Relaxed point defects in Cd2Si2AsP3 (C2)

Each is one defect in a periodic cell, named by the atoms that it adds and removes. Nearby atoms may have rearranged, and its site needn't be the most stable one. Unless it was free, the lattice is the bulk crystal's, which may come from another functional.

Si in place of one As atom (As11Cd24P36Si25, charge -1), relaxed in r2SCAN:
96
Lattice="-12.0083 5.7295 0.0116 0.5692 8.5943 10.1739 -0.5692 8.5943 -10.1739" pbc="T T T"
P -1.921 10.239 -7.617
P -7.934 13.091 -7.612
Si -3.772 11.382 -7.04
Si -9.78 14.238 -7.018
P -5.476 9.966 -6.595
P -11.484 12.823 -6.579
Cd -1.399 8.596 -5.741
Cd -7.396 11.447 -5.729
As -3.289 6.875 -5.084
As -9.298 9.744 -5.07
As -3.282 12.614 -5.093
As -9.286 15.472 -5.074
Cd -5.179 8.592 -4.425
Cd -11.202 11.455 -4.394
Cd -5.186 14.315 -4.436
Cd -11.18 17.194 -4.424
P -1.107 4.224 -3.579
P -7.096 7.102 -3.563
P -1.087 9.969 -3.572
P -7.104 12.83 -3.564
Si -2.788 5.653 -3.137
Si -8.804 8.514 -3.122
Si -2.792 11.385 -3.147
Si -8.809 14.244 -3.129
P -4.639 4.506 -2.533
P -10.656 7.373 -2.542
P -4.634 10.237 -2.539
P -10.638 13.093 -2.508
P -4.651 15.958 -2.545
P -10.642 18.834 -2.525
Si -0.481 2.818 -1.903
Si -6.487 5.653 -1.937
Si -0.486 8.512 -1.949
Si -6.488 11.376 -1.946
Si -0.482 14.256 -1.945
Si -6.49 17.114 -1.935
P -2.191 7.103 -1.511
P -8.192 9.98 -1.514
P -2.182 12.833 -1.517
P -8.192 15.697 -1.505
Cd -4.107 8.577 -0.652
Cd -4.103 14.32 -0.652
Cd -4.066 2.869 -0.638
Cd -10.107 5.759 -0.636
Cd -10.207 11.377 -0.626
Cd -10.114 17.181 -0.641
Si -0.001 4.013 0.001
As -6.022 6.883 0.012
As -0.001 9.743 -0.001
As -6.003 12.61 0.001
As 0.001 15.489 0.002
As -5.99 18.349 0.005
Cd -1.797 5.653 0.641
Cd -7.939 8.597 0.654
Cd -1.896 11.451 0.652
Cd -7.907 14.314 0.663
Cd -1.897 17.22 0.651
Cd -7.898 20.054 0.664
P -3.811 4.253 1.526
P -3.817 9.962 1.516
P -9.817 12.832 1.522
P -3.811 15.7 1.512
P -9.819 18.56 1.526
P -9.827 7.092 1.552
Si -11.528 8.547 1.915
Si -5.518 11.382 1.946
Si -5.521 5.645 1.953
Si -11.52 14.242 1.958
Si -5.516 17.115 1.952
Si -11.522 19.982 1.957
P -1.367 7.366 2.524
P -7.365 10.239 2.547
P -1.362 13.101 2.537
P -7.362 15.965 2.551
Si -3.2 8.514 3.139
Si -9.218 11.386 3.149
Si -3.206 14.252 3.139
Si -9.21 17.114 3.156
P -4.908 7.102 3.572
P -10.899 9.956 3.589
P -4.907 12.831 3.574
P -10.917 15.698 3.581
Cd -0.804 5.724 4.408
Cd -6.827 8.592 4.432
Cd -0.824 11.46 4.437
Cd -6.823 14.321 4.445
As -2.724 9.742 5.086
As -8.72 12.609 5.097
Cd -4.609 11.46 5.752
Cd -10.611 14.328 5.756
P -0.528 7.093 6.592
P -6.531 9.963 6.608
Si -2.232 8.51 7.031
Si -8.228 11.387 7.045
P -1.615 9.958 8.637
P -7.627 12.837 8.671

Si in place of one P atom (As12Cd24P35Si25, charge -1), relaxed in r2SCAN:
96
Lattice="-12.0083 5.7295 0.0116 0.5692 8.5943 10.1739 -0.5692 8.5943 -10.1739" pbc="T T T"
P -1.953 10.267 -7.625
P -7.907 13.076 -7.59
Si -3.8 11.377 -7.023
Si -9.765 14.236 -7.029
P -5.486 9.95 -6.584
P -11.468 12.806 -6.57
Cd -1.366 8.603 -5.774
Cd -7.39 11.444 -5.713
As -3.271 6.891 -5.087
As -9.295 9.74 -5.073
As -3.299 12.608 -5.081
As -9.285 15.441 -5.058
Cd -11.165 17.182 -4.452
Cd -5.186 8.577 -4.417
Cd -11.198 11.45 -4.414
Cd -5.189 14.332 -4.429
P -1.104 4.23 -3.571
P -7.105 7.095 -3.558
P -1.086 9.966 -3.588
P -7.094 12.838 -3.556
Si -2.797 5.657 -3.143
Si -8.808 8.515 -3.125
Si -2.799 11.37 -3.146
Si -8.798 14.25 -3.109
P -4.642 4.508 -2.539
P -10.659 7.37 -2.546
P -4.648 10.233 -2.539
P -10.644 13.096 -2.52
P -4.645 15.967 -2.532
P -10.648 18.825 -2.543
Si -0.488 8.518 -1.959
Si -0.488 2.791 -1.941
Si -6.493 5.65 -1.928
Si -6.495 11.383 -1.941
Si -0.494 14.234 -1.944
Si -6.491 17.117 -1.933
P -2.197 7.115 -1.524
P -8.183 9.965 -1.502
P -2.197 12.818 -1.522
P -8.186 15.697 -1.483
Cd -4.1 2.864 -0.645
Cd -10.088 5.746 -0.618
Cd -4.114 8.592 -0.643
Cd -10.122 11.425 -0.64
Cd -4.101 14.317 -0.648
Cd -10.111 17.192 -0.647
As -0.042 4.037 -0.005
As -5.998 6.879 0.011
As -0.006 9.746 -0.009
As -6.004 12.61 0.009
As -6.01 18.348 0.013
As -11.999 21.19 -0.003
Cd -1.92 5.738 0.649
Cd -7.941 8.588 0.677
Cd -1.901 11.46 0.655
Cd -7.902 14.315 0.676
Cd -1.86 17.193 0.671
Cd -7.903 20.08 0.67
P -3.822 4.234 1.524
Si -9.798 7.1 1.483
P -3.819 9.972 1.524
P -9.821 12.823 1.521
P -3.803 15.701 1.514
P -9.816 18.562 1.52
Si -11.531 8.526 1.947
Si -11.519 14.247 1.948
Si -5.523 5.646 1.952
Si -5.514 11.398 1.967
Si -5.514 17.109 1.953
Si -11.517 19.983 1.961
P -1.364 7.379 2.542
P -7.352 10.257 2.549
P -1.36 13.104 2.54
P -7.362 15.964 2.559
Si -3.212 8.521 3.145
Si -3.2 14.258 3.146
Si -9.212 17.116 3.148
Si -9.216 11.379 3.155
P -4.914 7.105 3.574
P -10.937 9.99 3.585
P -4.897 12.843 3.588
P -10.915 15.694 3.576
Cd -0.826 5.735 4.438
Cd -6.858 8.577 4.419
Cd -0.82 11.461 4.431
Cd -6.822 14.32 4.45
As -2.716 9.745 5.092
As -8.719 12.61 5.097
Cd -4.617 11.455 5.753
Cd -10.622 14.317 5.752
P -0.536 7.097 6.608
P -6.535 9.949 6.596
Si -2.229 8.521 7.043
Si -8.225 11.378 7.039
P -1.619 9.964 8.669
P -7.631 12.827 8.658
